Relaxed structures from a DFT study of the reaction Ge2H6(g) → GeH3* + GeH3* (dissociative adsorption; GeH3 goes to the Si atom and GeH3 to the Sn atom) at the two atoms of one dimer (bare Si and bare Sn) on otherwise H-covered Si(001)-2×1

They can include metastable forms and reference structures, such as a clean host or a free molecule. Learned potentials proposed many of the starting structures, and made any amorphous part.

A slab (H46Si111Sn), relaxed in r2SCAN+rVV10 with the first 64 atoms held:
158
Lattice="15.3748 0 0 0 15.3748 0 0 0 22.5" pbc="T T F"
H 1.922 0.789 6
H 5.766 0.789 6
H 9.609 0.789 6
H 13.453 0.789 6
H 1.922 3.055 6
H 5.766 3.055 6
H 9.609 3.055 6
H 13.453 3.055 6
H 1.922 4.633 6
H 5.766 4.633 6
H 9.609 4.633 6
H 13.453 4.633 6
H 1.922 6.899 6
H 5.766 6.899 6
H 9.609 6.899 6
H 13.453 6.899 6
H 1.922 8.476 6
H 5.766 8.476 6
H 9.609 8.476 6
H 13.453 8.476 6
H 1.922 10.742 6
H 5.766 10.742 6
H 9.609 10.742 6
H 13.453 10.742 6
H 1.922 12.32 6
H 5.766 12.32 6
H 9.609 12.32 6
H 13.453 12.32 6
H 1.922 14.586 6
H 5.766 14.586 6
H 9.609 14.586 6
H 13.453 14.586 6
Si 1.922 1.922 6.968
Si 5.766 1.922 6.968
Si 9.609 1.922 6.968
Si 13.453 1.922 6.968
Si 1.922 5.766 6.968
Si 5.766 5.766 6.968
Si 9.609 5.766 6.968
Si 13.453 5.766 6.968
Si 1.922 9.609 6.968
Si 5.766 9.609 6.968
Si 9.609 9.609 6.968
Si 13.453 9.609 6.968
Si 1.922 13.453 6.968
Si 5.766 13.453 6.968
Si 9.609 13.453 6.968
Si 13.453 13.453 6.968
Si 0 1.922 8.327
Si 3.844 1.922 8.327
Si 7.687 1.922 8.327
Si 11.531 1.922 8.327
Si 0 5.766 8.327
Si 3.844 5.766 8.327
Si 7.687 5.766 8.327
Si 11.531 5.766 8.327
Si 0 9.609 8.327
Si 3.844 9.609 8.327
Si 7.687 9.609 8.327
Si 11.531 9.609 8.327
Si 0 13.453 8.327
Si 3.844 13.453 8.327
Si 7.687 13.453 8.327
Si 11.531 13.453 8.327
Si 3.878 0 9.685
Si 7.653 0 9.681
Si 11.566 0 9.682
Si 15.345 0 9.681
Si 3.872 3.842 9.681
Si 7.655 3.844 9.684
Si 11.561 3.847 9.689
Si 15.34 3.843 9.682
Si 3.874 7.687 9.682
Si 7.664 7.687 9.688
Si 11.571 7.687 9.687
Si 15.338 7.687 9.687
Si 3.872 11.532 9.681
Si 7.655 11.53 9.684
Si 11.561 11.528 9.689
Si 15.34 11.532 9.682
Si 9.608 0 10.95
Si 1.923 0 10.958
Si 1.92 3.843 10.957
Si 9.602 3.852 10.968
Si 1.921 7.687 10.957
Si 9.619 7.687 10.968
Si 1.92 11.532 10.957
Si 9.602 11.522 10.968
Si 5.767 0 11.126
Si 13.459 0 11.12
Si 5.762 3.837 11.118
Si 13.455 3.845 11.125
Si 5.768 7.687 11.117
Si 13.455 7.687 11.138
Si 5.762 11.538 11.118
Si 13.455 11.53 11.125
Si 1.922 1.922 12.273
Si 9.61 1.919 12.268
Si 1.921 5.765 12.272
Si 9.656 5.779 12.304
Si 1.921 9.61 12.272
Si 9.655 9.596 12.304
Si 1.922 13.453 12.273
Si 9.611 13.456 12.268
Si 5.767 1.922 12.529
Si 13.457 1.919 12.52
Si 5.752 5.762 12.509
Si 13.448 5.757 12.535
Si 5.752 9.613 12.509
Si 13.449 9.617 12.534
Si 5.767 13.453 12.529
Si 13.457 13.456 12.52
Si 0.11 1.922 13.766
Si 3.735 1.921 13.766
Si 7.801 1.922 13.765
Si 11.426 1.905 13.754
Si 7.769 5.737 13.765
Si 0.109 5.765 13.765
Si 3.732 5.763 13.766
Si 11.449 5.776 13.816
Si 0.109 9.61 13.765
Si 3.732 9.611 13.766
Si 7.769 9.637 13.765
Si 11.45 9.599 13.816
Si 0.11 13.453 13.766
Si 3.735 13.454 13.766
Si 7.801 13.453 13.765
Si 11.426 13.47 13.754
Si 8.674 7.687 14.646
Si 0.718 0 14.986
Si 3.127 0 14.986
Si 8.411 0 14.987
Si 10.819 0 14.98
Si 0.718 3.844 14.986
Si 3.126 3.842 14.987
Si 8.445 3.834 14.986
Si 10.852 3.824 14.967
Si 0.718 7.687 14.984
Si 3.128 7.687 14.983
Si 0.718 11.53 14.986
Si 3.126 11.533 14.987
Si 8.444 11.541 14.986
Si 10.852 11.551 14.967
Sn 11.122 7.688 15.639
H 0.184 0 16.38
H 3.664 0 16.38
H 7.875 0 16.38
H 11.359 0 16.372
H 0.185 3.843 16.38
H 3.665 3.844 16.379
H 11.364 3.803 16.37
H 7.897 3.852 16.374
H 0.187 7.687 16.38
H 3.665 7.688 16.377
H 0.185 11.531 16.38
H 3.665 11.531 16.379
H 7.897 11.522 16.375
H 11.364 11.572 16.37

A slab (H46Si111Sn), relaxed in r2SCAN+rVV10 with the first 64 atoms held:
158
Lattice="15.3748 0 0 0 15.3748 0 0 0 22.5" pbc="T T F"
H 1.922 0.789 6
H 5.766 0.789 6
H 9.609 0.789 6
H 13.453 0.789 6
H 1.922 3.055 6
H 5.766 3.055 6
H 9.609 3.055 6
H 13.453 3.055 6
H 1.922 4.633 6
H 5.766 4.633 6
H 9.609 4.633 6
H 13.453 4.633 6
H 1.922 6.899 6
H 5.766 6.899 6
H 9.609 6.899 6
H 13.453 6.899 6
H 1.922 8.476 6
H 5.766 8.476 6
H 9.609 8.476 6
H 13.453 8.476 6
H 1.922 10.742 6
H 5.766 10.742 6
H 9.609 10.742 6
H 13.453 10.742 6
H 1.922 12.32 6
H 5.766 12.32 6
H 9.609 12.32 6
H 13.453 12.32 6
H 1.922 14.586 6
H 5.766 14.586 6
H 9.609 14.586 6
H 13.453 14.586 6
Si 1.922 1.922 6.968
Si 5.766 1.922 6.968
Si 9.609 1.922 6.968
Si 13.453 1.922 6.968
Si 1.922 5.766 6.968
Si 5.766 5.766 6.968
Si 9.609 5.766 6.968
Si 13.453 5.766 6.968
Si 1.922 9.609 6.968
Si 5.766 9.609 6.968
Si 9.609 9.609 6.968
Si 13.453 9.609 6.968
Si 1.922 13.453 6.968
Si 5.766 13.453 6.968
Si 9.609 13.453 6.968
Si 13.453 13.453 6.968
Si 0 1.922 8.327
Si 3.844 1.922 8.327
Si 7.687 1.922 8.327
Si 11.531 1.922 8.327
Si 0 5.766 8.327
Si 3.844 5.766 8.327
Si 7.687 5.766 8.327
Si 11.531 5.766 8.327
Si 0 9.609 8.327
Si 3.844 9.609 8.327
Si 7.687 9.609 8.327
Si 11.531 9.609 8.327
Si 0 13.453 8.327
Si 3.844 13.453 8.327
Si 7.687 13.453 8.327
Si 11.531 13.453 8.327
Si 3.874 0 9.682
Si 7.648 0 9.68
Si 11.562 0 9.683
Si 15.342 0 9.683
Si 3.878 3.844 9.684
Si 7.652 3.844 9.683
Si 11.562 3.844 9.685
Si 15.347 3.842 9.681
Si 3.88 7.687 9.684
Si 7.657 7.687 9.693
Si 11.559 7.687 9.686
Si 15.343 7.687 9.687
Si 3.878 11.531 9.684
Si 7.653 11.531 9.683
Si 11.562 11.53 9.685
Si 15.347 11.533 9.681
Si 9.602 0 10.949
Si 1.92 0 10.958
Si 1.924 3.843 10.958
Si 9.607 3.842 10.959
Si 1.925 7.687 10.959
Si 9.615 7.687 10.976
Si 1.924 11.532 10.958
Si 9.607 11.533 10.959
Si 5.761 0 11.122
Si 13.453 0 11.124
Si 5.765 3.846 11.127
Si 13.458 3.834 11.117
Si 5.764 7.687 11.132
Si 13.447 7.687 11.126
Si 5.765 11.529 11.127
Si 13.458 11.541 11.117
Si 1.92 1.922 12.274
Si 9.599 1.917 12.269
Si 1.928 5.765 12.274
Si 9.576 5.761 12.296
Si 1.928 9.61 12.274
Si 9.577 9.614 12.296
Si 1.92 13.453 12.274
Si 9.599 13.458 12.269
Si 5.76 1.921 12.522
Si 13.452 1.919 12.529
Si 5.775 5.763 12.533
Si 13.474 5.755 12.514
Si 5.776 9.612 12.534
Si 13.474 9.619 12.514
Si 5.76 13.454 12.522
Si 13.452 13.456 12.529
Si 11.454 5.632 13.746
Si 11.454 9.743 13.746
Si 0.109 1.921 13.769
Si 3.733 1.922 13.766
Si 7.787 1.926 13.762
Si 11.413 1.894 13.758
Si 0.118 5.762 13.769
Si 3.741 5.766 13.768
Si 7.78 5.838 13.823
Si 7.781 9.537 13.823
Si 0.118 9.612 13.769
Si 3.741 9.608 13.768
Si 7.787 13.448 13.762
Si 0.109 13.454 13.769
Si 3.733 13.453 13.766
Si 11.413 13.481 13.758
Sn 10.396 7.688 14.851
Si 0.718 0 14.989
Si 3.127 0 14.986
Si 8.39 0 14.983
Si 10.798 0 14.987
Si 0.722 3.841 14.989
Si 3.13 3.845 14.987
Si 10.778 3.777 14.99
Si 8.37 3.859 14.98
Si 0.719 7.687 14.986
Si 3.129 7.687 14.988
Si 0.722 11.534 14.989
Si 3.13 11.53 14.987
Si 8.37 11.516 14.98
Si 10.778 11.598 14.99
Si 7.856 7.687 15.36
H 0.182 0 16.382
H 3.662 0 16.38
H 7.855 0 16.377
H 11.342 0 16.377
H 0.183 3.844 16.382
H 3.663 3.841 16.381
H 7.863 3.822 16.384
H 11.333 3.804 16.376
H 0.177 7.687 16.378
H 3.656 7.688 16.384
H 0.183 11.53 16.382
H 3.663 11.535 16.381
H 7.863 11.553 16.385
H 11.334 11.572 16.375

A slab (H46Si111Sn), relaxed in r2SCAN+rVV10 with the first 64 atoms held:
158
Lattice="15.3748 0 0 0 15.3748 0 0 0 27.5" pbc="T T F"
H 1.922 0.789 6
H 5.766 0.789 6
H 9.609 0.789 6
H 13.453 0.789 6
H 1.922 3.055 6
H 5.766 3.055 6
H 9.609 3.055 6
H 13.453 3.055 6
H 1.922 4.633 6
H 5.766 4.633 6
H 9.609 4.633 6
H 13.453 4.633 6
H 1.922 6.899 6
H 5.766 6.899 6
H 9.609 6.899 6
H 13.453 6.899 6
H 1.922 8.476 6
H 5.766 8.476 6
H 9.609 8.476 6
H 13.453 8.476 6
H 1.922 10.742 6
H 5.766 10.742 6
H 9.609 10.742 6
H 13.453 10.742 6
H 1.922 12.32 6
H 5.766 12.32 6
H 9.609 12.32 6
H 13.453 12.32 6
H 1.922 14.586 6
H 5.766 14.586 6
H 9.609 14.586 6
H 13.453 14.586 6
Si 1.922 1.922 6.968
Si 5.766 1.922 6.968
Si 9.609 1.922 6.968
Si 13.453 1.922 6.968
Si 1.922 5.766 6.968
Si 5.766 5.766 6.968
Si 9.609 5.766 6.968
Si 13.453 5.766 6.968
Si 1.922 9.609 6.968
Si 5.766 9.609 6.968
Si 9.609 9.609 6.968
Si 13.453 9.609 6.968
Si 1.922 13.453 6.968
Si 5.766 13.453 6.968
Si 9.609 13.453 6.968
Si 13.453 13.453 6.968
Si 0 1.922 8.327
Si 3.844 1.922 8.327
Si 7.687 1.922 8.327
Si 11.531 1.922 8.327
Si 0 5.766 8.327
Si 3.844 5.766 8.327
Si 7.687 5.766 8.327
Si 11.531 5.766 8.327
Si 0 9.609 8.327
Si 3.844 9.609 8.327
Si 7.687 9.609 8.327
Si 11.531 9.609 8.327
Si 0 13.453 8.327
Si 3.844 13.453 8.327
Si 7.687 13.453 8.327
Si 11.531 13.453 8.327
Si 3.878 0 9.685
Si 7.653 0 9.681
Si 11.566 0 9.682
Si 15.345 0 9.681
Si 3.872 3.842 9.681
Si 7.654 3.845 9.684
Si 11.561 3.847 9.689
Si 15.34 3.843 9.682
Si 3.874 7.687 9.682
Si 7.663 7.687 9.688
Si 11.572 7.687 9.687
Si 15.338 7.687 9.686
Si 3.872 11.532 9.681
Si 7.654 11.53 9.684
Si 11.561 11.528 9.689
Si 15.34 11.532 9.682
Si 9.608 0 10.95
Si 1.923 0 10.958
Si 1.92 3.843 10.957
Si 9.602 3.852 10.969
Si 1.921 7.687 10.957
Si 9.619 7.687 10.967
Si 1.919 11.532 10.957
Si 9.602 11.523 10.968
Si 5.767 0 11.126
Si 13.459 0 11.12
Si 5.762 3.837 11.118
Si 13.455 3.845 11.125
Si 5.768 7.687 11.117
Si 13.455 7.687 11.138
Si 5.762 11.538 11.118
Si 13.455 11.53 11.125
Si 1.922 1.922 12.273
Si 9.61 1.919 12.268
Si 1.921 5.765 12.272
Si 9.656 5.78 12.303
Si 1.921 9.61 12.272
Si 9.656 9.595 12.303
Si 1.922 13.453 12.274
Si 9.611 13.456 12.268
Si 5.766 1.922 12.529
Si 13.457 1.919 12.52
Si 5.752 5.762 12.509
Si 13.449 5.757 12.535
Si 5.752 9.612 12.509
Si 13.449 9.617 12.534
Si 5.766 13.453 12.529
Si 13.457 13.456 12.52
Si 0.11 1.921 13.767
Si 3.735 1.921 13.767
Si 7.801 1.921 13.765
Si 11.427 1.905 13.755
Si 7.769 5.737 13.765
Si 0.109 5.765 13.765
Si 3.732 5.763 13.767
Si 11.449 5.776 13.816
Si 0.109 9.61 13.765
Si 3.732 9.612 13.767
Si 7.769 9.637 13.765
Si 11.449 9.6 13.816
Si 0.11 13.453 13.767
Si 3.735 13.453 13.767
Si 7.801 13.453 13.765
Si 11.427 13.47 13.754
Si 8.678 7.687 14.642
Si 0.719 0 14.986
Si 3.127 0 14.987
Si 8.411 0 14.988
Si 10.819 0 14.982
Si 0.718 3.844 14.986
Si 3.126 3.842 14.987
Si 8.445 3.834 14.986
Si 10.851 3.824 14.967
Si 0.719 7.687 14.984
Si 3.128 7.687 14.984
Si 0.718 11.53 14.986
Si 3.126 11.533 14.987
Si 8.444 11.541 14.986
Si 10.851 11.551 14.966
Sn 11.125 7.688 15.64
H 0.184 0 16.38
H 3.664 0.001 16.38
H 7.874 -0.001 16.381
H 11.359 0 16.373
H 0.184 3.844 16.38
H 3.665 3.844 16.38
H 11.364 3.805 16.37
H 7.897 3.852 16.375
H 0.189 7.687 16.38
H 3.665 7.688 16.377
H 0.185 11.53 16.381
H 3.666 11.531 16.379
H 7.897 11.522 16.374
H 11.363 11.571 16.37

A slab (Ge2H52Si111Sn), relaxed in r2SCAN+rVV10 with the first 64 atoms held:
166
Lattice="15.3748 0 0 0 15.3748 0 0 0 27.5" pbc="T T F"
H 1.922 0.789 6
H 5.766 0.789 6
H 9.609 0.789 6
H 13.453 0.789 6
H 1.922 3.055 6
H 5.766 3.055 6
H 9.609 3.055 6
H 13.453 3.055 6
H 1.922 4.633 6
H 5.766 4.633 6
H 9.609 4.633 6
H 13.453 4.633 6
H 1.922 6.899 6
H 5.766 6.899 6
H 9.609 6.899 6
H 13.453 6.899 6
H 1.922 8.476 6
H 5.766 8.476 6
H 9.609 8.476 6
H 13.453 8.476 6
H 1.922 10.742 6
H 5.766 10.742 6
H 9.609 10.742 6
H 13.453 10.742 6
H 1.922 12.32 6
H 5.766 12.32 6
H 9.609 12.32 6
H 13.453 12.32 6
H 1.922 14.586 6
H 5.766 14.586 6
H 9.609 14.586 6
H 13.453 14.586 6
Si 1.922 1.922 6.968
Si 5.766 1.922 6.968
Si 9.609 1.922 6.968
Si 13.453 1.922 6.968
Si 1.922 5.766 6.968
Si 5.766 5.766 6.968
Si 9.609 5.766 6.968
Si 13.453 5.766 6.968
Si 1.922 9.609 6.968
Si 5.766 9.609 6.968
Si 9.609 9.609 6.968
Si 13.453 9.609 6.968
Si 1.922 13.453 6.968
Si 5.766 13.453 6.968
Si 9.609 13.453 6.968
Si 13.453 13.453 6.968
Si 0 1.922 8.327
Si 3.844 1.922 8.327
Si 7.687 1.922 8.327
Si 11.531 1.922 8.327
Si 0 5.766 8.327
Si 3.844 5.766 8.327
Si 7.687 5.766 8.327
Si 11.531 5.766 8.327
Si 0 9.609 8.327
Si 3.844 9.609 8.327
Si 7.687 9.609 8.327
Si 11.531 9.609 8.327
Si 0 13.453 8.327
Si 3.844 13.453 8.327
Si 7.687 13.453 8.327
Si 11.531 13.453 8.327
Si 3.877 0 9.685
Si 7.653 0 9.681
Si 11.564 0 9.682
Si 15.342 -0.001 9.68
Si 3.874 3.843 9.682
Si 7.657 3.846 9.687
Si 11.557 3.845 9.688
Si 15.339 3.843 9.681
Si 3.875 7.687 9.683
Si 7.663 7.687 9.688
Si 11.568 7.687 9.685
Si 15.337 7.687 9.687
Si 3.876 11.532 9.682
Si 7.659 11.53 9.686
Si 11.563 11.531 9.684
Si 15.342 11.533 9.681
Si 9.606 0.003 10.952
Si 1.919 3.841 10.956
Si 9.604 3.859 10.975
Si 1.921 7.685 10.958
Si 9.617 7.689 10.968
Si 1.922 11.53 10.956
Si 9.611 11.524 10.967
Si 1.921 15.371 10.956
Si 5.766 -0.001 11.126
Si 13.456 -0.001 11.119
Si 5.763 3.839 11.121
Si 13.452 3.843 11.12
Si 5.767 7.686 11.121
Si 13.452 7.688 11.134
Si 5.765 11.534 11.122
Si 13.456 11.532 11.12
Si 1.917 1.918 12.27
Si 9.608 1.923 12.271
Si 1.918 5.762 12.275
Si 9.648 5.784 12.308
Si 1.92 9.608 12.272
Si 9.659 9.602 12.296
Si 1.922 13.45 12.274
Si 9.612 13.458 12.267
Si 5.766 1.922 12.529
Si 13.449 1.918 12.517
Si 5.754 5.763 12.519
Si 13.433 5.754 12.525
Si 5.76 9.609 12.519
Si 13.439 9.622 12.525
Si 5.767 13.452 12.529
Si 13.454 13.455 12.518
Si 7.798 9.633 13.744
Si 0.102 1.916 13.76
Si 3.73 1.914 13.76
Si 7.798 1.924 13.77
Si 11.422 1.91 13.759
Si 7.78 5.748 13.762
Si 0.092 5.759 13.753
Si 3.729 5.756 13.775
Si 11.444 5.79 13.816
Si 0.098 9.613 13.754
Si 3.732 9.608 13.768
Si 11.448 9.59 13.811
Si 0.107 13.451 13.765
Si 3.735 13.451 13.768
Si 7.802 13.455 13.764
Si 11.425 13.47 13.757
Si 8.582 7.694 14.795
Si 8.411 0 14.989
Si 10.819 0.002 14.982
Si 0.701 3.841 14.977
Si 3.106 3.828 14.98
Si 8.437 3.842 14.986
Si 10.847 3.834 14.964
Si 0.686 7.684 14.969
Si 3.089 7.684 14.97
Si 0.712 11.527 14.983
Si 3.121 11.53 14.987
Si 8.443 11.538 14.977
Si 10.852 11.545 14.96
Si 0.714 15.372 14.984
Si 3.122 15.372 14.986
Sn 11.134 7.693 15.647
H 7.79 7.581 16.342
H 5.807 9.123 16.264
H 0.18 -0.001 16.379
H 3.659 0.002 16.38
H 11.356 0.002 16.375
H 0.173 3.84 16.375
H 3.626 3.807 16.38
H 11.356 3.81 16.369
H 7.893 3.857 16.38
H 0.167 7.685 16.37
H 3.585 7.691 16.382
H 0.181 11.526 16.379
H 3.659 11.524 16.382
H 7.894 11.525 16.368
H 11.359 11.568 16.366
H 7.873 15.372 16.382
H 5.215 5.42 17.11
Ge 6.641 8.294 17.227
H 7.477 9.183 18.138
Ge 5.588 6.378 18.227
H 4.353 6.837 18.986
H 6.592 5.74 19.176

A slab (Ge2H52Si111Sn), relaxed in r2SCAN+rVV10 with the first 64 atoms held:
166
Lattice="15.3748 0 0 0 15.3748 0 0 0 27.5" pbc="T T F"
H 1.922 0.789 6
H 5.766 0.789 6
H 9.609 0.789 6
H 13.453 0.789 6
H 1.922 3.055 6
H 5.766 3.055 6
H 9.609 3.055 6
H 13.453 3.055 6
H 1.922 4.633 6
H 5.766 4.633 6
H 9.609 4.633 6
H 13.453 4.633 6
H 1.922 6.899 6
H 5.766 6.899 6
H 9.609 6.899 6
H 13.453 6.899 6
H 1.922 8.476 6
H 5.766 8.476 6
H 9.609 8.476 6
H 13.453 8.476 6
H 1.922 10.742 6
H 5.766 10.742 6
H 9.609 10.742 6
H 13.453 10.742 6
H 1.922 12.32 6
H 5.766 12.32 6
H 9.609 12.32 6
H 13.453 12.32 6
H 1.922 14.586 6
H 5.766 14.586 6
H 9.609 14.586 6
H 13.453 14.586 6
Si 1.922 1.922 6.968
Si 5.766 1.922 6.968
Si 9.609 1.922 6.968
Si 13.453 1.922 6.968
Si 1.922 5.766 6.968
Si 5.766 5.766 6.968
Si 9.609 5.766 6.968
Si 13.453 5.766 6.968
Si 1.922 9.609 6.968
Si 5.766 9.609 6.968
Si 9.609 9.609 6.968
Si 13.453 9.609 6.968
Si 1.922 13.453 6.968
Si 5.766 13.453 6.968
Si 9.609 13.453 6.968
Si 13.453 13.453 6.968
Si 0 1.922 8.327
Si 3.844 1.922 8.327
Si 7.687 1.922 8.327
Si 11.531 1.922 8.327
Si 0 5.766 8.327
Si 3.844 5.766 8.327
Si 7.687 5.766 8.327
Si 11.531 5.766 8.327
Si 0 9.609 8.327
Si 3.844 9.609 8.327
Si 7.687 9.609 8.327
Si 11.531 9.609 8.327
Si 0 13.453 8.327
Si 3.844 13.453 8.327
Si 7.687 13.453 8.327
Si 11.531 13.453 8.327
Si 3.876 0 9.684
Si 7.653 0 9.681
Si 11.566 0 9.682
Si 15.343 0 9.682
Si 3.873 3.842 9.681
Si 7.659 3.845 9.685
Si 11.563 3.845 9.687
Si 15.34 3.843 9.682
Si 3.874 7.687 9.682
Si 7.664 7.687 9.688
Si 11.568 7.688 9.687
Si 15.335 7.687 9.687
Si 3.873 11.532 9.681
Si 7.658 11.53 9.685
Si 11.562 11.529 9.687
Si 15.34 11.532 9.682
Si 9.608 0 10.95
Si 1.922 0 10.958
Si 1.92 3.843 10.957
Si 9.609 3.854 10.969
Si 1.919 7.687 10.957
Si 9.617 7.688 10.969
Si 1.919 11.531 10.957
Si 9.608 11.52 10.97
Si 5.766 0 11.124
Si 13.457 0 11.122
Si 5.763 3.837 11.115
Si 13.454 3.846 11.126
Si 5.767 7.688 11.117
Si 13.451 7.687 11.139
Si 5.762 11.537 11.116
Si 13.454 11.529 11.126
Si 1.921 1.922 12.273
Si 9.612 1.919 12.267
Si 1.918 5.765 12.272
Si 9.655 5.777 12.3
Si 1.918 9.609 12.273
Si 9.649 9.598 12.303
Si 1.921 13.452 12.274
Si 9.612 13.455 12.267
Si 5.765 1.921 12.525
Si 13.454 1.92 12.522
Si 5.753 5.761 12.508
Si 13.439 5.757 12.537
Si 5.754 9.614 12.511
Si 13.438 9.617 12.536
Si 5.765 13.453 12.525
Si 13.454 13.455 12.522
Si 7.782 5.735 13.74
Si 7.779 9.639 13.749
Si 0.108 1.922 13.767
Si 3.735 1.921 13.766
Si 7.798 1.919 13.759
Si 11.423 1.907 13.759
Si 0.104 5.764 13.763
Si 3.733 5.763 13.764
Si 11.441 5.787 13.822
Si 0.103 9.61 13.764
Si 3.732 9.612 13.764
Si 11.439 9.59 13.818
Si 0.108 13.453 13.767
Si 3.735 13.453 13.766
Si 7.799 13.456 13.759
Si 11.423 13.468 13.759
Si 8.538 7.686 14.791
Si 0.718 0 14.985
Si 3.126 0 14.986
Si 8.409 0 14.985
Si 10.816 0 14.982
Si 0.717 3.845 14.985
Si 3.125 3.842 14.985
Si 8.432 3.835 14.975
Si 10.842 3.829 14.965
Si 0.714 7.687 14.983
Si 3.124 7.687 14.979
Si 0.716 11.529 14.985
Si 3.124 11.532 14.985
Si 8.433 11.542 14.98
Si 10.842 11.546 14.965
Sn 11.095 7.69 15.646
H 7.394 7.548 16.122
H 0.185 0 16.381
H 3.662 0 16.38
H 7.868 0 16.377
H 11.351 0.001 16.376
H 0.186 3.844 16.381
H 3.664 3.846 16.378
H 7.869 3.844 16.361
H 11.349 3.804 16.372
H 0.188 7.686 16.381
H 3.665 7.686 16.373
H 0.185 11.53 16.381
H 3.664 11.528 16.379
H 7.881 11.542 16.369
H 11.348 11.567 16.372
Ge 7.563 7.93 17.686
H 8.377 9.212 17.703
H 9.642 5.452 17.928
H 6.1 8.219 18.021
Ge 8.524 6.018 18.783
H 7.419 4.996 18.999
H 9.061 6.498 20.124

A slab (Ge2H52Si111Sn), relaxed in r2SCAN+rVV10 with the first 64 atoms held:
166
Lattice="15.3748 0 0 0 15.3748 0 0 0 27.5" pbc="T T F"
H 1.922 0.789 6
H 5.766 0.789 6
H 9.609 0.789 6
H 13.453 0.789 6
H 1.922 3.055 6
H 5.766 3.055 6
H 9.609 3.055 6
H 13.453 3.055 6
H 1.922 4.633 6
H 5.766 4.633 6
H 9.609 4.633 6
H 13.453 4.633 6
H 1.922 6.899 6
H 5.766 6.899 6
H 9.609 6.899 6
H 13.453 6.899 6
H 1.922 8.476 6
H 5.766 8.476 6
H 9.609 8.476 6
H 13.453 8.476 6
H 1.922 10.742 6
H 5.766 10.742 6
H 9.609 10.742 6
H 13.453 10.742 6
H 1.922 12.32 6
H 5.766 12.32 6
H 9.609 12.32 6
H 13.453 12.32 6
H 1.922 14.586 6
H 5.766 14.586 6
H 9.609 14.586 6
H 13.453 14.586 6
Si 1.922 1.922 6.968
Si 5.766 1.922 6.968
Si 9.609 1.922 6.968
Si 13.453 1.922 6.968
Si 1.922 5.766 6.968
Si 5.766 5.766 6.968
Si 9.609 5.766 6.968
Si 13.453 5.766 6.968
Si 1.922 9.609 6.968
Si 5.766 9.609 6.968
Si 9.609 9.609 6.968
Si 13.453 9.609 6.968
Si 1.922 13.453 6.968
Si 5.766 13.453 6.968
Si 9.609 13.453 6.968
Si 13.453 13.453 6.968
Si 0 1.922 8.327
Si 3.844 1.922 8.327
Si 7.687 1.922 8.327
Si 11.531 1.922 8.327
Si 0 5.766 8.327
Si 3.844 5.766 8.327
Si 7.687 5.766 8.327
Si 11.531 5.766 8.327
Si 0 9.609 8.327
Si 3.844 9.609 8.327
Si 7.687 9.609 8.327
Si 11.531 9.609 8.327
Si 0 13.453 8.327
Si 3.844 13.453 8.327
Si 7.687 13.453 8.327
Si 11.531 13.453 8.327
Si 3.875 0 9.684
Si 7.651 0 9.681
Si 11.563 0 9.683
Si 15.343 0 9.682
Si 3.874 3.842 9.682
Si 7.654 3.843 9.683
Si 11.56 3.844 9.686
Si 15.345 3.842 9.68
Si 3.879 7.687 9.684
Si 7.661 7.688 9.69
Si 11.565 7.687 9.686
Si 15.341 7.687 9.687
Si 3.875 11.532 9.681
Si 7.656 11.531 9.684
Si 11.56 11.53 9.686
Si 15.345 11.533 9.68
Si 1.921 0 10.959
Si 9.605 0 10.952
Si 1.922 3.843 10.958
Si 9.605 3.849 10.964
Si 1.924 7.687 10.959
Si 9.618 7.688 10.971
Si 1.922 11.532 10.958
Si 9.606 11.523 10.968
Si 5.764 0 11.125
Si 13.455 0 11.122
Si 5.761 3.839 11.119
Si 13.457 3.837 11.117
Si 5.768 7.688 11.127
Si 13.45 7.687 11.132
Si 5.762 11.535 11.119
Si 13.457 11.538 11.118
Si 1.921 1.922 12.275
Si 9.605 1.919 12.27
Si 1.925 5.765 12.275
Si 9.613 5.768 12.292
Si 1.926 9.61 12.274
Si 9.617 9.603 12.299
Si 1.921 13.453 12.274
Si 9.605 13.455 12.27
Si 5.763 1.922 12.525
Si 13.454 1.919 12.525
Si 5.762 5.757 12.52
Si 13.465 5.752 12.519
Si 5.763 9.618 12.52
Si 13.465 9.623 12.521
Si 5.763 13.454 12.525
Si 13.454 13.456 12.525
Si 0.109 1.922 13.769
Si 3.734 1.922 13.768
Si 7.793 1.921 13.765
Si 11.42 1.897 13.758
Si 11.445 5.681 13.755
Si 0.112 5.762 13.768
Si 3.737 5.764 13.769
Si 7.784 5.763 13.766
Si 0.114 9.613 13.766
Si 3.737 9.612 13.768
Si 7.784 9.611 13.769
Si 11.45 9.693 13.766
Si 0.109 13.454 13.768
Si 3.734 13.454 13.768
Si 7.793 13.454 13.765
Si 11.419 13.478 13.758
Si 0.718 0 14.988
Si 3.126 0 14.987
Si 8.4 0 14.987
Si 10.807 0 14.987
Si 0.72 3.842 14.989
Si 3.128 3.843 14.99
Si 8.404 3.84 14.987
Si 10.813 3.795 14.982
Si 0.717 7.688 14.981
Si 3.125 7.688 14.983
Si 8.204 7.686 15.049
Si 0.72 11.533 14.989
Si 3.128 11.532 14.989
Si 8.403 11.536 14.988
Si 10.813 11.583 14.986
Sn 10.831 7.683 15.249
H 0.183 0 16.382
H 3.662 0 16.381
H 7.863 0 16.38
H 11.35 0 16.378
H 0.183 3.843 16.383
H 3.665 3.843 16.383
H 7.873 3.836 16.384
H 11.355 3.812 16.375
H 0.191 7.691 16.378
H 3.644 7.69 16.382
H 0.182 11.53 16.382
H 3.665 11.533 16.383
H 7.873 11.541 16.385
H 11.351 11.575 16.379
Ge 7.041 7.673 17.126
H 6.121 6.456 17.209
H 6.186 8.931 17.267
H 13.24 7.131 17.619
Ge 11.781 7.574 17.668
H 8.01 7.619 18.306
H 11.697 8.935 18.351
H 10.99 6.561 18.489
